Relaxed point defects in CuZnGaSe3 (Cm)

Each is one defect in a periodic cell, named by the atoms that it adds and removes. Nearby atoms may have rearranged, and its site needn't be the most stable one. Unless it was free, the lattice is the bulk crystal's, which may come from another functional.

Cu in place of one Se atom (Cu9Ga8Se23Zn8, charge -4, atomic moments summing to 0.7 μB), loosely relaxed in r2SCAN:
48
Lattice="2.4064 7.9428 -5.0892 2.4064 -7.9428 -5.0892 -10.7479 0 -5.0842" pbc="T T T"
Cu -5.593 -0.021 -14.767
Zn -3.24 -0.011 -13.725
Ga -5.394 1.352 -12.673
Ga -5.358 -1.361 -12.623
Se -1.351 0.015 -11.643
Ga 1.077 -0.001 -11.594
Se -7.735 -6.006 -11.37
Se -7.637 -1.98 -11.414
Se -7.641 1.982 -11.409
Se -7.727 6.006 -11.367
Cu -3.859 0.034 -11.245
Cu -8.302 -0.007 -10.251
Cu -8.208 -3.956 -10.192
Cu -1.859 -1.845 -10.203
Cu -1.865 1.857 -10.192
Cu -8.246 3.954 -10.203
Se -4.196 -6.003 -9.718
Se -4.184 -1.989 -9.656
Se 2.637 -0.008 -9.694
Se -4.19 1.989 -9.651
Se -4.194 6.005 -9.717
Zn -4.756 -3.976 -8.413
Zn 1.877 -1.946 -8.353
Zn -4.697 -0.003 -8.368
Zn 1.88 1.94 -8.351
Zn -4.78 3.978 -8.422
Se -0.592 -5.934 -8
Se -7.177 -4.019 -8.008
Se -0.617 -1.95 -8.049
Se -7.192 -0.001 -8.024
Se -0.619 1.955 -8.046
Se -7.201 4.014 -8.02
Se -0.588 5.938 -8
Ga -1.24 -3.959 -6.681
Ga -7.767 -2.047 -6.748
Ga -1.246 0.002 -6.67
Ga -7.776 2.045 -6.743
Ga -1.257 3.962 -6.688
Se -3.586 -4.011 -6.234
Se -3.577 0.004 -6.181
Se -3.603 4.019 -6.242
Cu -4.205 -2.017 -5.027
Cu -4.208 2.023 -5.029
Se 0.087 -3.984 -4.653
Se 0.067 3.986 -4.658
Se 0.058 -0.001 -4.641
Zn -0.537 -2.013 -3.316
Zn -0.541 2.011 -3.319

Cu in place of one Ga atom (Cu9Ga7Se24Zn8, charge -2), relaxed in r2SCAN:
48
Lattice="2.4064 7.9428 -5.0892 2.4064 -7.9428 -5.0892 -10.7479 0 -5.0842" pbc="T T T"
Zn -2.308 0.001 -13.407
Se -4.798 -0.001 -13.117
Cu 1.199 -0.005 -11.852
Ga -5.436 -1.97 -11.768
Ga -5.437 1.97 -11.769
Se -1.134 0.002 -11.377
Cu -8.335 -4.003 -10.174
Cu -1.756 -1.943 -10.187
Cu 4.784 0 -10.161
Cu -1.765 1.944 -10.191
Cu -8.337 4.006 -10.177
Se 2.431 -0.002 -9.794
Se -4.145 -1.998 -9.726
Se -4.147 2.001 -9.727
Zn 1.864 -1.901 -8.477
Zn 1.862 1.897 -8.477
Zn -4.722 -4.011 -8.433
Zn -4.729 0.001 -8.423
Zn -4.727 4.015 -8.437
Se -0.61 -5.98 -8.039
Se -7.19 -3.992 -8.028
Se -0.611 -1.987 -8.041
Se -7.193 0 -8.035
Se -0.611 1.982 -8.042
Se -7.193 3.992 -8.029
Se -0.608 5.975 -8.037
Ga -1.213 -4.037 -6.762
Ga -1.214 4.031 -6.761
Ga -7.832 -1.993 -6.688
Ga -1.235 -0.001 -6.721
Ga -7.832 1.993 -6.687
Se 2.977 -5.974 -6.32
Se -3.577 -3.991 -6.309
Se 2.966 -1.999 -6.283
Se -3.59 0.002 -6.289
Se 2.966 2.004 -6.284
Se -3.579 3.997 -6.313
Se 2.977 5.979 -6.323
Cu -4.121 -2.015 -5.078
Cu 2.399 0.002 -5.091
Cu -4.122 2.02 -5.078
Se 0.038 -4.007 -4.67
Se -6.527 -1.954 -4.663
Se -6.527 1.958 -4.662
Se 0.036 4.003 -4.668
Se 0.02 0 -4.649
Zn -0.631 -2.035 -3.382
Zn -0.632 2.03 -3.378

Cu in place of one Ga atom (Cu9Ga7Se24Zn8, charge -1, atomic moments summing to 0.9 μB), relaxed in r2SCAN:
48
Lattice="2.4064 7.9428 -5.0892 2.4064 -7.9428 -5.0892 -10.7479 0 -5.0842" pbc="T T T"
Zn -2.297 -0.028 -13.44
Se -4.79 -0.002 -13.127
Cu 1.213 0.017 -11.862
Ga -5.434 -1.98 -11.785
Ga -5.435 1.974 -11.785
Se -1.117 0 -11.37
Se -7.774 2 -11.363
Cu -8.337 -3.994 -10.171
Cu -1.771 -1.934 -10.194
Cu 4.77 0.011 -10.166
Cu -1.76 1.947 -10.182
Cu -8.328 4.002 -10.177
Se 2.407 0.01 -9.777
Se -4.149 -2.002 -9.735
Se -4.14 1.975 -9.738
Zn 1.86 -1.917 -8.47
Zn 1.862 1.925 -8.458
Zn -4.734 -4.01 -8.438
Zn -4.738 -0.012 -8.423
Zn -4.727 3.979 -8.427
Se -0.601 -5.955 -8.046
Se -7.195 -3.98 -8.027
Se -0.612 -1.977 -8.039
Se -7.196 -0.001 -8.036
Se -0.609 1.991 -8.024
Se -7.189 3.975 -8.031
Se -0.623 5.976 -8.047
Ga -1.2 -4.017 -6.748
Ga -7.843 -1.986 -6.692
Ga -1.235 0.002 -6.706
Ga -7.83 1.985 -6.687
Ga -1.212 4.037 -6.742
Se 2.975 -5.963 -6.318
Se -3.57 -4.003 -6.32
Se 2.972 -1.998 -6.29
Se -3.592 -0.004 -6.292
Se -3.578 4 -6.3
Se 2.965 5.982 -6.318
Cu -4.138 -2.024 -5.09
Cu 2.406 -0.004 -5.092
Cu -4.132 2.009 -5.083
Se 0.039 -3.993 -4.659
Se -6.536 -1.99 -4.662
Se -6.531 1.954 -4.652
Se 0.047 4.006 -4.667
Se 0.029 0.005 -4.646
Zn -0.629 -2.017 -3.379
Zn -0.616 2.032 -3.383

Zn in place of one Se atom (Cu8Ga8Se23Zn9, charge -2), relaxed in r2SCAN:
48
Lattice="2.4064 7.9428 -5.0892 2.4064 -7.9428 -5.0892 -10.7479 0 -5.0842" pbc="T T T"
Zn -4.663 0 -13.309
Ga -5.519 -1.764 -11.952
Ga -5.508 1.752 -11.931
Ga 1.158 0.004 -11.699
Se -1.193 0.015 -11.439
Se -7.673 -5.896 -11.309
Se -7.676 5.89 -11.329
Cu -1.817 -1.934 -10.182
Cu -8.33 -0.004 -10.134
Cu -1.804 1.949 -10.148
Cu -8.334 -3.988 -10.006
Cu -8.346 3.997 -10.01
Se -4.189 -1.966 -9.768
Se -4.179 1.973 -9.757
Se 2.5 -0.002 -9.65
Zn -4.742 -3.928 -8.446
Zn -4.682 0 -8.45
Zn -4.746 3.932 -8.443
Zn 1.818 -1.979 -8.314
Zn 1.841 1.982 -8.31
Se -0.548 -5.965 -7.975
Se -0.65 -1.972 -8.019
Se -7.158 -0.007 -7.982
Se -0.634 1.98 -8.007
Se -0.56 5.965 -7.97
Se -7.161 -3.958 -7.94
Se -7.17 3.947 -7.941
Ga -1.232 -3.976 -6.659
Ga -7.693 -2.002 -6.659
Ga -7.692 1.988 -6.657
Ga -1.239 3.978 -6.651
Ga -1.246 0.002 -6.646
Se -3.567 -4.012 -6.28
Se -3.578 0.002 -6.254
Se -3.573 4.015 -6.275
Se 2.885 -2.045 -6.182
Se 2.892 2.046 -6.171
Cu -4.034 -2.021 -5.067
Cu -4.036 2.018 -5.062
Se 0.019 -3.997 -4.588
Se -6.386 -2.053 -4.639
Se 0.032 0 -4.588
Se -6.383 2.058 -4.642
Se 0.017 4.004 -4.582
Zn -7.193 0.004 -3.505
Zn -0.519 -1.997 -3.279
Zn -0.502 1.996 -3.269
Cu -0.057 -0.009 -0.329

Zn in place of one Se atom (Cu8Ga8Se23Zn9, charge -4), relaxed in r2SCAN:
48
Lattice="2.4064 7.9428 -5.0892 2.4064 -7.9428 -5.0892 -10.7479 0 -5.0842" pbc="T T T"
Zn -5.248 -0.005 -13.216
Se -1.796 0.012 -11.781
Ga -5.436 -1.791 -11.728
Ga -5.461 1.779 -11.732
Se -7.838 -2.1 -11.197
Se -7.852 2.103 -11.195
Ga 0.642 -0.028 -11.107
Cu -1.794 -1.849 -10.258
Cu -1.799 1.85 -10.241
Cu -8.355 -4.111 -10.053
Cu -8.377 4.116 -10.063
Se -4.155 -2.055 -9.621
Se -4.166 2.053 -9.631
Se 3.177 0.002 -9.407
Zn -4.747 -4.078 -8.415
Zn -4.678 0.001 -8.42
Zn 2.027 1.854 -8.351
Zn -4.75 4.071 -8.418
Zn 2.024 -1.845 -8.344
Se -0.545 -1.94 -8.109
Se -7.143 -0.004 -8.054
Se -0.547 1.939 -8.109
Se -0.629 -6.002 -7.992
Se -7.164 -4.08 -7.986
Se -7.168 4.073 -7.997
Se -0.629 5.997 -8.006
Ga -1.19 -4.01 -6.794
Ga -7.722 -2.067 -6.81
Ga -1.214 -0.001 -6.75
Ga -7.725 2.063 -6.814
Ga -1.2 4.008 -6.804
Se -10.094 -2.06 -6.449
Se -3.538 -4.022 -6.297
Se -3.544 0.004 -6.266
Se -3.543 4.021 -6.295
Cu -9.934 0.015 -5.352
Cu -4.089 -2.028 -5.082
Cu 2.393 -0.003 -5.095
Cu -4.087 2.029 -5.065
Se -6.49 -1.986 -4.751
Se -6.489 1.989 -4.757
Se -0.002 -4.042 -4.665
Se -0.007 0.002 -4.663
Se -0.02 4.058 -4.673
Zn -7.83 0.002 -3.873
Zn -0.656 -2.041 -3.408
Zn -0.662 2.048 -3.424
Se 0.653 2.075 -1.38

Zn in place of one Se atom (Cu8Ga8Se23Zn9, charge -1, atomic moments summing to 0.6 μB), relaxed in r2SCAN:
48
Lattice="2.4064 7.9428 -5.0892 2.4064 -7.9428 -5.0892 -10.7479 0 -5.0842" pbc="T T T"
Zn -4.724 -0.001 -13.274
Ga -5.41 -1.913 -12.005
Ga -5.388 1.902 -11.982
Ga 1.157 0.001 -11.727
Se -1.188 0.008 -11.361
Se -7.706 -5.904 -11.289
Se -7.764 -2.011 -11.31
Se -7.75 2.014 -11.305
Se -7.708 5.904 -11.3
Cu -8.321 0 -10.153
Cu -8.327 -3.942 -10.059
Cu -1.796 -1.968 -10.144
Cu -1.783 1.978 -10.131
Cu -8.336 3.945 -10.063
Se -4.173 -1.974 -9.796
Se -4.159 1.978 -9.78
Se -4.049 -5.919 -9.699
Se 2.444 0 -9.662
Se -4.053 5.92 -9.699
Zn -4.69 -0.001 -8.47
Zn -4.735 -3.91 -8.443
Zn -4.736 3.912 -8.436
Zn 1.837 -1.989 -8.318
Zn 1.846 1.99 -8.312
Se -0.573 -5.955 -7.974
Se -7.159 -3.867 -7.976
Se -0.627 -1.975 -7.999
Se -7.168 -0.003 -7.989
Se -0.623 1.98 -7.995
Se -7.162 3.857 -7.978
Se -0.576 5.955 -7.975
Ga -1.244 -3.961 -6.643
Ga -7.743 -1.956 -6.648
Ga -1.255 0.002 -6.638
Ga -7.743 1.95 -6.644
Ga -1.246 3.964 -6.64
Se -3.589 -3.988 -6.276
Se -3.601 0.001 -6.265
Se -3.59 3.995 -6.268
Cu -4.091 -2.006 -5.052
Cu -4.087 2.005 -5.049
Se 0.036 -3.987 -4.59
Se 0.051 0.002 -4.594
Se 0.036 3.989 -4.587
Zn -7.097 0.002 -3.384
Zn -0.526 -1.991 -3.284
Zn -0.523 1.991 -3.277
Cu -0.121 -0.003 -0.306

Zn in place of one Se atom (Cu8Ga8Se23Zn9, charge -3, atomic moments summing to 0.6 μB), loosely relaxed in r2SCAN:
48
Lattice="2.4064 7.9428 -5.0892 2.4064 -7.9428 -5.0892 -10.7479 0 -5.0842" pbc="T T T"
Zn -5.072 -0.01 -13.201
Ga -5.484 -1.795 -11.756
Ga -5.481 1.775 -11.756
Se -1.492 0.009 -11.669
Se -7.698 -5.861 -11.488
Ga 0.993 -0.003 -11.518
Cu -1.809 -1.871 -10.235
Cu -1.81 1.873 -10.223
Cu -8.368 4.077 -10.055
Cu -8.36 -4.066 -10.033
Se -4.165 -2.023 -9.654
Se -4.167 2.024 -9.655
Se 2.886 0.001 -9.594
Zn -4.745 -4.032 -8.432
Zn -4.695 -0.001 -8.412
Zn -4.761 4.024 -8.421
Zn 1.946 -1.882 -8.347
Zn 1.947 1.884 -8.343
Se -0.584 -1.942 -8.087
Se -0.586 1.95 -8.083
Se -0.608 -5.969 -8.012
Se -7.161 -4.056 -7.981
Se -7.159 -0.006 -8.039
Se -7.179 4.045 -7.989
Se -0.614 5.972 -8.022
Ga -7.728 -2.058 -6.791
Ga -7.737 2.048 -6.794
Ga -1.228 3.986 -6.753
Ga -1.219 -3.979 -6.75
Ga -1.238 0.003 -6.72
Se -10.1 -2.068 -6.401
Se -3.561 -4.02 -6.289
Se -3.566 0.006 -6.253
Se -3.566 4.021 -6.284
Se 2.877 -2.076 -6.141
Se 2.883 2.076 -6.138
Cu -10.127 0.007 -5.339
Cu -4.105 -2.023 -5.096
Cu 2.379 -0.001 -5.075
Cu -4.104 2.026 -5.074
Se -0.007 -4.038 -4.651
Se -6.487 -2.01 -4.727
Se -6.484 2.006 -4.739
Se -0.012 4.044 -4.657
Se -0.014 0.001 -4.641
Zn -7.664 0.001 -3.819
Zn -0.607 -2.034 -3.381
Zn -0.602 2.038 -3.386

Zn in place of one Ga atom (Cu8Ga7Se24Zn9, charge -1), relaxed in r2SCAN:
48
Lattice="2.4064 7.9428 -5.0892 2.4064 -7.9428 -5.0892 -10.7479 0 -5.0842" pbc="T T T"
Cu -5.935 0.001 -15.253
Zn -2.31 0.001 -13.48
Se -4.78 -0.002 -13.123
Ga -5.428 -1.978 -11.779
Zn 1.162 -0.002 -11.809
Ga -5.428 1.974 -11.78
Se -7.763 -5.966 -11.393
Se -1.195 -0.001 -11.38
Se -7.774 1.998 -11.371
Cu -8.332 -3.993 -10.173
Cu -1.76 -1.969 -10.173
Cu -1.762 1.969 -10.18
Cu -8.331 3.995 -10.177
Se -4.143 -1.995 -9.736
Se 2.45 -0.001 -9.746
Se -4.142 1.996 -9.736
Zn 1.853 -1.947 -8.454
Zn 1.852 1.943 -8.453
Zn -4.73 -3.996 -8.439
Zn -4.727 0 -8.434
Zn -4.732 3.995 -8.44
Se -0.599 -5.937 -8.056
Se -0.608 5.934 -8.059
Se -7.19 -3.986 -8.033
Se -0.612 -1.984 -8.038
Se -7.187 -0.003 -8.042
Se -0.612 1.983 -8.04
Se -7.19 3.982 -8.034
Ga -1.231 -3.999 -6.733
Ga -7.828 -1.99 -6.699
Ga -1.24 0.001 -6.709
Ga -7.824 1.987 -6.699
Ga -1.233 3.997 -6.733
Se -3.586 -3.985 -6.308
Se 2.974 -1.996 -6.287
Se -3.59 0.007 -6.293
Se -3.588 3.989 -6.308
Se 2.981 5.972 -6.314
Cu -4.144 -2 -5.104
Cu 2.408 0 -5.095
Cu -4.143 2.008 -5.09
Se 0.039 -3.99 -4.666
Se -6.532 -1.972 -4.666
Se 0.029 -0.001 -4.651
Se -6.531 1.975 -4.667
Se 0.04 3.99 -4.667
Zn -0.602 -2.016 -3.367
Zn -0.59 2.013 -3.364

Ga in place of one Se atom (Cu8Ga9Se23Zn8, charge +3), loosely relaxed in r2SCAN:
48
Lattice="2.4064 7.9428 -5.0892 2.4064 -7.9428 -5.0892 -10.7479 0 -5.0842" pbc="T T T"
Se -4.82 -0.002 -13.1
Ga -5.433 -2.039 -11.827
Ga -5.434 2.033 -11.829
Se -7.755 -1.984 -11.383
Se -7.752 1.986 -11.372
Ga -1.314 0.013 -10.703
Cu -8.326 -0.004 -10.194
Cu -8.322 3.974 -10.207
Cu -1.847 -2.24 -9.976
Cu -1.85 2.257 -9.97
Se -4.167 -1.965 -9.754
Se -4.167 1.956 -9.762
Se 2.488 0.009 -9.701
Zn -4.787 -3.993 -8.468
Zn -4.769 3.981 -8.47
Zn 1.912 -2.02 -8.441
Zn -4.782 -0.004 -8.406
Zn 1.909 2.035 -8.427
Se -7.206 -3.965 -8.082
Se -7.208 -0.001 -8.062
Se -7.191 3.965 -8.083
Se -0.626 5.959 -8.077
Se -0.553 -1.966 -8.014
Se -0.555 1.981 -8.003
Ga -7.85 -1.995 -6.757
Ga -7.836 1.995 -6.759
Ga -1.217 -3.999 -6.693
Ga -1.259 0.006 -6.662
Ga -1.22 4.006 -6.677
Se -3.582 -3.997 -6.358
Se 2.981 -5.949 -6.308
Se -3.599 -0.001 -6.309
Se -3.586 4 -6.346
Se 2.967 5.956 -6.314
Cu 2.411 -3.968 -5.127
Cu -4.144 -2.005 -5.132
Cu -10.69 0.004 -5.103
Cu -4.142 2 -5.128
Se 0.059 -3.962 -4.673
Se -6.52 -2.019 -4.709
Se 0.059 0.001 -4.667
Se -6.517 2.015 -4.704
Se 0.066 3.969 -4.668
Zn -7.473 -0.003 -3.903
Zn -0.537 -1.978 -3.379
Zn -0.516 1.983 -3.374
Se -3.025 1.984 -2.991
Ga -3.35 0.002 -1.645

Ga in place of one Se atom (Cu8Ga9Se23Zn8, charge -1), relaxed in r2SCAN:
48
Lattice="2.4064 7.9428 -5.0892 2.4064 -7.9428 -5.0892 -10.7479 0 -5.0842" pbc="T T T"
Ga -4.632 -0.002 -13.231
Ga -5.503 -1.86 -11.931
Ga -5.484 1.848 -11.911
Ga 1.154 0.001 -11.724
Se -1.2 0.01 -11.413
Se -7.684 -5.903 -11.288
Se -7.688 5.899 -11.312
Cu -1.81 -1.952 -10.17
Cu -8.318 0 -10.138
Cu -1.795 1.961 -10.144
Cu -8.335 -3.962 -10.041
Cu -8.339 3.97 -10.045
Se -4.188 -1.97 -9.784
Se -4.173 1.978 -9.768
Se 2.467 -0.001 -9.659
Zn -4.687 0 -8.454
Zn -4.741 -3.929 -8.444
Zn -4.744 3.936 -8.439
Zn 1.803 -1.985 -8.335
Zn 1.821 1.986 -8.327
Se -0.559 -5.96 -7.974
Se -7.172 -3.932 -7.962
Se -0.654 -1.972 -8.016
Se -7.163 -0.004 -7.986
Se -0.642 1.979 -8.005
Se -7.178 3.924 -7.962
Se -0.569 5.957 -7.972
Ga -1.237 -3.968 -6.654
Ga -7.717 -1.985 -6.652
Ga -1.244 0.002 -6.64
Ga -7.714 1.975 -6.648
Ga -1.24 3.969 -6.643
Se -3.577 -4.003 -6.286
Se -3.582 0.001 -6.266
Se -3.579 4.007 -6.28
Se 2.915 -2.024 -6.216
Se 2.928 2.027 -6.207
Cu -4.042 -2.014 -5.067
Cu -4.04 2.011 -5.062
Se 0.029 -3.994 -4.589
Se -6.405 -2.042 -4.638
Se 0.048 0.002 -4.586
Se -6.398 2.049 -4.64
Se 0.032 3.996 -4.581
Zn -7.116 0.006 -3.484
Zn -0.527 -1.993 -3.286
Zn -0.514 1.992 -3.27
Cu -0.063 -0.009 -0.272

Ga in place of one Se atom (Cu8Ga9Se23Zn8, charge -3), loosely relaxed in r2SCAN:
48
Lattice="2.4064 7.9428 -5.0892 2.4064 -7.9428 -5.0892 -10.7479 0 -5.0842" pbc="T T T"
Ga -4.703 0 -12.851
Se -1.997 0.008 -11.758
Ga -5.419 -1.905 -11.662
Ga -5.435 1.905 -11.673
Se -7.797 -2.074 -11.237
Ga 0.615 -0.01 -11.176
Se -7.805 2.086 -11.237
Cu -1.815 -1.848 -10.22
Cu -8.329 0.003 -10.169
Cu -1.82 1.841 -10.198
Cu -8.339 -4.092 -10.101
Cu -8.361 4.1 -10.101
Se -4.163 -2.09 -9.551
Se 2.975 0 -9.571
Se -4.174 2.085 -9.559
Zn 2.032 -1.873 -8.384
Zn -4.683 -0.002 -8.385
Zn 2.028 1.878 -8.387
Zn -4.733 -4.097 -8.325
Zn -4.749 4.084 -8.328
Se -0.531 -1.94 -8.087
Se -0.536 1.943 -8.083
Se -0.618 -6.004 -7.951
Se -7.176 -4.057 -7.995
Se -7.15 -0.004 -8.037
Se -7.189 4.058 -7.997
Se -0.613 6.005 -7.961
Ga -1.17 -3.998 -6.761
Ga -7.752 -2.059 -6.784
Ga -7.755 2.055 -6.791
Ga -1.175 4.003 -6.767
Ga -1.187 0 -6.723
Se -10.093 -1.976 -6.353
Se -10.093 1.982 -6.355
Se -3.512 -4.045 -6.237
Se -3.52 0.003 -6.246
Se -3.518 4.041 -6.242
Cu -4.027 -2.027 -5.05
Cu -10.111 0.004 -4.951
Cu -4.026 2.026 -5.041
Se -6.447 -2.036 -4.759
Se -6.446 2.036 -4.769
Se 0.029 -3.994 -4.635
Se 0.031 0.003 -4.642
Se 0.013 4 -4.635
Zn -7.601 0 -4.057
Zn -0.63 -2.003 -3.348
Zn -0.635 2.005 -3.349

Ga in place of one Se atom (Cu8Ga9Se23Zn8, charge +2, atomic moments summing to 0.7 μB), relaxed in r2SCAN:
48
Lattice="2.4064 7.9428 -5.0892 2.4064 -7.9428 -5.0892 -10.7479 0 -5.0842" pbc="T T T"
Se -4.816 -0.006 -13.074
Ga -5.448 -2.04 -11.794
Ga 1.167 0.01 -11.788
Ga -5.444 2.029 -11.796
Se -7.75 -5.952 -11.398
Ga -1.25 0.012 -10.827
Cu -8.327 0 -10.198
Cu -1.866 -2.199 -9.977
Cu -1.869 2.217 -9.968
Se 2.524 0.007 -9.769
Se -4.198 -1.998 -9.722
Se -4.2 1.991 -9.722
Zn 1.924 -1.962 -8.479
Zn 1.924 1.975 -8.474
Zn -4.785 -4.02 -8.445
Zn -4.767 -0.005 -8.409
Zn -4.768 4.017 -8.44
Se -7.208 -3.987 -8.076
Se -7.203 -0.003 -8.06
Se -7.195 3.981 -8.074
Se -0.556 -1.963 -8.021
Se -0.554 1.975 -8.011
Ga -7.836 -2.003 -6.757
Ga -7.825 1.997 -6.754
Ga -1.202 -4.017 -6.715
Ga -1.246 0.005 -6.674
Ga -1.199 4.024 -6.706
Se -3.574 -4.025 -6.345
Se 2.972 -1.984 -6.307
Se -3.589 -0.001 -6.308
Se 2.979 1.988 -6.304
Se -3.57 4.029 -6.334
Se 2.987 5.955 -6.316
Cu 2.411 -3.975 -5.129
Cu -4.104 -2.016 -5.112
Cu -10.655 0.002 -5.099
Cu -4.107 2.012 -5.116
Cu 2.422 3.976 -5.123
Se 0.054 -3.964 -4.672
Se -6.499 -2.008 -4.711
Se 0.06 0.002 -4.666
Se -6.498 2.003 -4.701
Se 0.061 3.973 -4.667
Zn -7.464 -0.005 -3.874
Zn -0.549 -1.977 -3.375
Zn -0.538 1.983 -3.373
Se -3.003 -1.975 -2.974
Se -2.997 1.987 -2.983

Ga in place of one Se atom (Cu8Ga9Se23Zn8, charge -2, atomic moments summing to 0.6 μB), relaxed in r2SCAN:
48
Lattice="2.4064 7.9428 -5.0892 2.4064 -7.9428 -5.0892 -10.7479 0 -5.0842" pbc="T T T"
Ga -4.73 -0.004 -13.332
Ga -5.434 -1.761 -11.854
Ga -5.435 1.748 -11.851
Ga 1.119 0.001 -11.691
Se -7.713 -5.906 -11.369
Se -1.237 0.009 -11.424
Se -7.713 5.907 -11.371
Se -7.806 -2.03 -11.278
Se -7.805 2.029 -11.279
Cu -1.794 -1.941 -10.144
Cu -8.327 -0.002 -10.14
Cu -1.794 1.947 -10.13
Cu -8.327 3.994 -10.051
Cu -8.32 -3.994 -10.047
Se -4.164 -1.997 -9.695
Se 2.508 -0.002 -9.693
Se -4.163 1.998 -9.695
Zn -4.753 -3.973 -8.414
Zn -4.684 0 -8.42
Zn -4.755 3.973 -8.417
Zn 1.865 -1.957 -8.332
Zn 1.869 1.958 -8.336
Se -0.569 -5.973 -7.991
Se -7.173 -3.988 -7.952
Se -0.612 -1.975 -8.01
Se -7.159 -0.004 -7.99
Se -0.61 1.978 -8.006
Se -7.176 3.979 -7.954
Se -0.577 5.974 -7.993
Ga -1.228 -3.986 -6.676
Ga -7.744 -2.013 -6.69
Ga -1.238 0.001 -6.658
Ga -7.746 2.006 -6.687
Ga -1.233 3.989 -6.676
Se -3.565 -4.015 -6.266
Se -3.569 4.018 -6.266
Se -3.571 0.006 -6.239
Cu -4.077 -2.017 -5.073
Cu -4.078 2.023 -5.061
Se -6.44 -2.026 -4.659
Se -6.44 2.03 -4.659
Se 0.03 -4.006 -4.612
Se 0.033 0.002 -4.605
Se 0.029 4.015 -4.615
Zn -7.207 0 -3.465
Zn -0.534 -2.006 -3.312
Zn -0.525 2.013 -3.315
Cu 0.024 -0.002 -0.174

Ga in place of one Cu atom (Cu7Ga9Se24Zn8, charge +2), loosely relaxed in r2SCAN:
48
Lattice="2.4064 7.9428 -5.0892 2.4064 -7.9428 -5.0892 -10.7479 0 -5.0842" pbc="T T T"
Se -4.77 0.001 -13.117
Ga 1.139 -0.001 -11.881
Ga -5.443 -2.061 -11.762
Ga -5.444 2.063 -11.76
Se -7.764 -5.911 -11.385
Se -1.18 0.004 -11.369
Se -7.762 5.919 -11.386
Cu -1.745 -1.995 -10.197
Cu -8.339 0.003 -10.176
Cu -1.745 2 -10.193
Cu -8.356 -3.942 -10.138
Se -4.118 -1.971 -9.77
Se -4.117 1.976 -9.768
Se -4.121 -5.937 -9.721
Se 2.427 0 -9.744
Se -4.122 5.942 -9.72
Zn -4.715 0.001 -8.452
Zn -4.725 -3.93 -8.437
Zn 1.819 -2.054 -8.404
Zn 1.823 2.052 -8.411
Zn -4.725 3.934 -8.436
Se -0.622 -5.945 -8.054
Se -0.618 -1.979 -8.057
Se -7.188 0.001 -8.052
Se -0.615 1.976 -8.056
Se -0.621 5.942 -8.053
Se -7.195 -3.94 -8.031
Se -7.195 3.941 -8.032
Ga -1.267 -3.953 -6.715
Ga -7.74 -1.955 -6.686
Ga -1.266 -0.001 -6.715
Ga -7.741 1.957 -6.686
Ga -1.265 3.95 -6.713
Se -3.603 -3.961 -6.301
Se 2.968 -1.985 -6.284
Se -3.606 0.002 -6.303
Se 2.966 1.993 -6.286
Se -3.602 3.965 -6.3
Cu -4.159 -1.981 -5.103
Cu -4.159 1.983 -5.104
Cu 2.393 3.95 -5.06
Se 0.03 -3.963 -4.665
Se 0.041 0 -4.665
Se 0.031 3.966 -4.662
Zn -0.616 -1.974 -3.415
Zn -7.066 0.002 -3.359
Zn -0.616 1.972 -3.414
Ga 0.013 0.002 -0.036

Ga in place of one Zn atom (Cu8Ga9Se24Zn7, charge -1), relaxed in r2SCAN:
48
Lattice="2.4064 7.9428 -5.0892 2.4064 -7.9428 -5.0892 -10.7479 0 -5.0842" pbc="T T T"
Ga -1.909 -0.02 -13.182
Se -4.716 -0.006 -13.094
Ga -5.45 -1.953 -11.827
Ga -5.445 1.948 -11.829
Ga 1.228 0.001 -11.658
Se -0.897 0.012 -10.648
Cu -1.822 -2.111 -10.134
Cu -1.811 2.127 -10.129
Se -4.18 -1.982 -9.761
Se -4.175 1.985 -9.763
Se 2.641 -0.002 -9.699
Zn -4.757 -4.02 -8.53
Zn -4.777 0.002 -8.461
Zn -4.754 4.021 -8.534
Zn 1.833 -1.935 -8.434
Zn 1.835 1.935 -8.437
Se -7.219 -4.065 -8.149
Se -7.214 -0.002 -8.066
Se -7.213 4.051 -8.13
Se -0.663 -5.994 -8.042
Se -0.623 -2.055 -7.988
Se -0.618 2.058 -7.982
Se -0.669 5.998 -8.046
Ga -7.84 -2.071 -6.816
Ga -1.268 0 -6.753
Ga -7.825 2.056 -6.797
Ga -1.273 -4.016 -6.676
Ga -1.264 4.02 -6.671
Se -3.638 -3.953 -6.356
Se -3.63 3.975 -6.36
Se 2.969 5.955 -6.378
Se 2.955 -1.993 -6.289
Se -3.608 0.01 -6.329
Se 2.958 1.989 -6.293
Cu 2.358 -4.024 -5.176
Cu 2.363 3.999 -5.154
Cu -4.197 -1.979 -5.129
Cu -10.549 -0.013 -5.086
Cu 2.399 -0.001 -5.098
Cu -4.189 2.001 -5.127
Se -6.577 -2.015 -4.813
Se -6.567 2.007 -4.79
Se 0.01 0 -4.7
Se 0.005 -4.002 -4.64
Se 0.007 4.004 -4.631
Zn -0.623 -1.977 -3.397
Zn -0.618 1.974 -3.395
Se 0.575 1.964 -1.291
